Relaxed structures: Fm-3m CaF2(111) on C2/c LuNbO4(22-1)

4 cells of CaF2(111) on 1 of LuNbO4(22-1), with [1-21] along [1-10]; the film is strained by −2.7% and −4.4% in the plane and +3.9% along its normal. The learned potential PET-MAD placed the film on the substrate, for up to three pairs of terminations. DFT then relaxed up to 6 Å on each side of the interface, with the rest of the substrate held and the rest of the film rigid, and the same atoms of each slab alone.

The interface (24 Ca, 48 F, 14 Lu, 14 Nb and 56 O atoms), relaxed in r2SCAN+rVV10:
156
Lattice="6.385 0 0 -0.1143 7.4363 0 0 0 53.76" pbc="T T F"
O 4.038 3.954 7.054
O 0.327 4.419 8.148
O 2.681 6.439 8.107
O 0.212 0.345 8.284
Nb 4.392 4.169 8.727
Nb 0.98 6.111 8.727
Lu 4.401 0.349 8.945
Lu 0.993 2.435 8.965
O 5.173 2.448 9.25
O 2.691 3.79 9.519
O 5.026 5.901 9.495
O 2.446 0.925 9.944
O 1.118 5.865 10.582
O 4.832 0.648 11.098
O 0.732 2.743 11.055
O 4.626 4.105 11.436
Nb 5.389 2.41 11.698
Lu 2.357 4.275 11.709
Nb 2.54 0.535 11.794
Lu 5.578 6.094 11.779
O 3.24 6.292 12.202
O 3.157 2.245 12.391
O 0.834 0.279 12.458
O 0.469 4.61 12.944
O 5.584 2.136 13.516
O 2.897 4.463 14.029
O 5.22 6.493 13.974
O 2.809 0.467 14.259
Nb 3.497 6.194 14.599
Lu 0.496 0.618 14.668
Lu 3.72 2.478 14.707
Nb 0.605 4.339 14.775
O 1.407 2.63 15.116
O 1.205 6.07 15.346
O 5.267 4.04 15.401
O 5.017 0.961 15.859
O 3.633 5.923 16.431
O 1.06 0.814 16.945
O 3.383 2.844 16.889
O 0.858 4.254 17.175
Nb 1.661 2.545 17.515
Lu 4.93 4.406 17.584
Lu 1.769 6.266 17.622
Nb 5.153 0.69 17.691
O 5.841 6.417 18.031
O 3.431 0.391 18.317
O 5.753 2.421 18.261
O 3.066 4.748 18.775
O 1.796 2.274 19.347
O 1.432 6.631 19.805
O 5.495 4.601 19.86
O 5.407 0.605 20.09
Nb 6.095 6.332 20.431
Lu 3.094 0.756 20.499
Lu 6.318 2.616 20.538
Nb 3.202 4.477 20.606
O 4.005 2.768 20.947
O 1.48 4.178 21.232
O 3.803 6.208 21.177
O 1.23 1.099 21.69
O 6.252 6.055 22.263
O 5.987 2.981 22.715
O 3.636 0.956 22.77
O 3.454 4.383 23.015
Nb 4.271 2.668 23.351
Lu 1.16 4.561 23.448
Lu 4.378 6.379 23.41
Nb 1.306 0.857 23.531
O 2.032 6.596 23.946
O 5.951 0.553 24.096
O 1.934 2.578 24.121
O 5.717 4.84 24.62
O 4.372 2.405 25.182
O 4.061 6.632 25.528
O 1.436 0.744 25.828
O 1.775 4.853 25.867
Nb 2.366 6.669 26.245
Lu 5.541 0.842 26.342
Lu 2.494 2.736 26.382
Nb 5.782 4.592 26.472
O 0.241 2.906 26.872
O 4.072 4.246 27.1
O -0.062 6.317 27.096
O 3.516 0.854 27.23
F 2.381 6.23 28.326
F 5.84 0.939 28.62
F 2.425 2.801 28.627
F 5.824 4.542 28.918
Ca 3.638 0.888 29.445
Ca 3.627 4.556 29.439
Ca 0.338 6.458 29.479
Ca 0.424 2.722 29.583
F 1.557 0.825 30.311
F 4.627 2.691 30.347
F 4.54 6.485 30.251
F 1.551 4.652 30.387
F 3.656 0.846 31.943
F 0.441 2.703 31.899
F 3.647 4.577 31.922
F 0.339 6.449 31.888
Ca 1.483 4.59 32.735
Ca 1.531 0.851 32.76
Ca 4.686 2.719 32.761
Ca 4.628 6.44 32.754
F 5.789 0.869 33.6
F 2.551 2.73 33.59
F 5.743 4.583 33.594
F 2.491 6.439 33.594
F 1.539 0.847 35.156
F 4.703 2.706 35.156
F 1.482 4.565 35.156
F 4.646 6.424 35.156
Ca 5.791 0.856 35.998
Ca 2.57 2.715 35.998
Ca 5.734 4.574 35.998
Ca 2.513 6.433 35.998
F 3.659 0.865 36.84
F 0.438 2.724 36.84
F 3.602 4.583 36.84
F 0.381 6.443 36.84
F 5.796 0.847 38.41
F 2.575 2.706 38.41
F 5.739 4.565 38.41
F 2.518 6.424 38.41
Ca 3.663 0.856 39.252
Ca 0.442 2.715 39.252
Ca 3.606 4.574 39.252
Ca 0.385 6.433 39.252
F 1.53 0.865 40.094
F 4.694 2.724 40.094
F 1.473 4.583 40.094
F 4.637 6.443 40.094
F 3.671 0.845 41.663
F 0.45 2.704 41.663
F 3.614 4.563 41.663
F 0.393 6.422 41.663
Ca 1.544 0.85 42.514
Ca 4.708 2.709 42.514
Ca 1.487 4.568 42.514
Ca 4.651 6.427 42.514
F 5.793 0.859 43.353
F 2.571 2.718 43.353
F 5.735 4.577 43.353
F 2.514 6.436 43.353
F 1.545 0.837 44.9
F 4.709 2.696 44.9
F 1.487 4.555 44.9
F 4.651 6.414 44.9
Ca 5.799 0.846 45.755
Ca 2.578 2.705 45.755
Ca 5.742 4.564 45.755
Ca 2.521 6.423 45.755
F 3.668 0.846 46.633
F 0.447 2.705 46.633
F 3.611 4.564 46.633
F 0.39 6.423 46.633

The strained slab of Fm-3m CaF2(111) alone (24 Ca and 48 F atoms), relaxed in r2SCAN+rVV10:
72
Lattice="6.385 0 0 -0.1143 7.4363 0 0 0 32" pbc="T T F"
F 5.795 0.878 7.018
F 2.574 2.737 7.018
F 5.738 4.596 7.018
F 2.517 6.455 7.018
Ca 3.666 0.88 7.886
Ca 0.445 2.739 7.885
Ca 3.609 4.598 7.885
Ca 0.388 6.457 7.885
F 1.534 0.886 8.732
F 4.697 2.746 8.732
F 1.476 4.604 8.732
F 4.641 6.464 8.732
F 3.672 0.867 10.278
F 0.451 2.725 10.278
F 3.615 4.585 10.278
F 0.394 6.444 10.278
Ca 1.54 0.873 11.123
Ca 4.704 2.732 11.123
Ca 1.483 4.591 11.123
Ca 4.647 6.45 11.123
F 5.793 0.878 11.965
F 2.572 2.738 11.965
F 5.736 4.597 11.965
F 2.515 6.456 11.965
F 1.546 0.858 13.528
F 4.71 2.717 13.528
F 1.489 4.576 13.528
F 4.653 6.435 13.528
Ca 5.798 0.867 14.37
Ca 2.577 2.726 14.37
Ca 5.741 4.585 14.37
Ca 2.52 6.444 14.37
F 3.666 0.876 15.211
F 0.445 2.735 15.211
F 3.609 4.594 15.211
F 0.388 6.454 15.211
F 5.803 0.858 16.782
F 2.582 2.717 16.782
F 5.746 4.576 16.782
F 2.525 6.435 16.782
Ca 3.67 0.867 17.624
Ca 0.449 2.726 17.624
Ca 3.613 4.585 17.624
Ca 0.392 6.444 17.624
F 1.538 0.876 18.466
F 4.701 2.735 18.466
F 1.48 4.594 18.466
F 4.644 6.454 18.466
F 3.678 0.856 20.035
F 0.458 2.715 20.035
F 3.621 4.574 20.035
F 0.4 6.433 20.035
Ca 1.551 0.861 20.885
Ca 4.715 2.72 20.885
Ca 1.494 4.579 20.885
Ca 4.658 6.438 20.885
F 5.8 0.87 21.725
F 2.579 2.729 21.725
F 5.742 4.588 21.725
F 2.521 6.447 21.725
F 1.552 0.848 23.272
F 4.716 2.707 23.272
F 1.495 4.566 23.272
F 4.658 6.425 23.272
Ca 5.806 0.857 24.126
Ca 2.585 2.716 24.126
Ca 5.749 4.575 24.126
Ca 2.528 6.434 24.126
F 3.675 0.857 25.004
F 0.454 2.716 25.004
F 3.618 4.575 25.004
F 0.397 6.434 25.004
